Relaxed point defects in BeSiN2 (Pna21)

Each is one defect in a periodic cell, named by the atoms that it adds and removes. Nearby atoms may have rearranged, and its site needn't be the most stable one. Unless it was free, the lattice is the bulk crystal's, which may come from another functional.

One interstitial Mg atom (Be16MgN32Si16), relaxed in r2SCAN with the lattice free:
65
Lattice="-4.9946 5.7815 -4.7271 -5.0049 -5.7804 4.7395 19.9977 11.5731 -0.0083" pbc="T T T"
N 7.698 10.76 -3.121
N 10.627 12.438 -3.13
N -2.091 5.07 -3.012
N 5.389 9.337 -2.983
N 13.016 13.715 -2.965
N 15.414 15.164 -2.979
N 0.423 6.452 -2.94
N 2.942 7.888 -2.929
Mg 9.59 10.868 -2.513
Be -2.896 3.621 -2.441
Be -0.4 4.983 -2.388
Si 2.063 6.471 -2.372
Si 4.591 7.927 -2.375
Be 7.05 9.365 -2.422
Si 12.16 12.309 -2.432
Si 14.652 13.703 -2.393
N 7.167 6.46 -0.651
N -5.36 2.138 -0.625
N -0.384 2.144 -0.561
N -2.901 3.622 -0.59
N 2.058 3.557 -0.623
N -0.404 4.998 -0.574
N 4.574 4.992 -0.562
N 2.104 6.465 -0.639
N 4.599 7.947 -0.639
N 9.627 7.98 -0.629
N 7.054 9.358 -0.561
N 12.048 9.452 -0.639
N 14.597 10.791 -0.589
N 12.135 12.259 -0.643
N 17.155 12.226 -0.548
N 9.521 10.85 -0.417
Si 2.878 5.004 -0.076
Be 5.482 6.519 -0.067
Be 12.886 7.961 -0.078
Be -4.586 0.681 0.004
Be 2.948 2.142 -0.039
Si 0.433 3.582 0
Si 5.447 3.555 -0.047
Si 7.954 5.042 -0.022
Be 10.455 6.487 0.015
Be 7.95 7.913 -0.014
Si 15.397 9.344 0.011
Si 10.433 9.394 0.007
Si 12.947 10.83 -0.038
Be 0.589 0.733 0.119
Be -2.158 2.247 0.114
Si 17.838 10.711 0.115
N 12.856 8.048 1.619
N 5.502 3.421 1.681
N 7.934 5.067 1.737
N -2.131 -0.759 1.832
N 0.465 0.727 1.822
N 2.952 2.127 1.771
N 10.499 6.52 1.803
N 15.357 9.326 1.761
Si 4.603 2.109 2.342
Be 7.105 3.598 2.339
Be 9.645 5.058 2.343
Si 12.26 6.52 2.311
Si 14.48 7.804 2.285
Be -2.957 -2.248 2.371
Be -0.399 -0.765 2.378
Si 2.126 0.704 2.351
Be 13.817 6.547 3.814
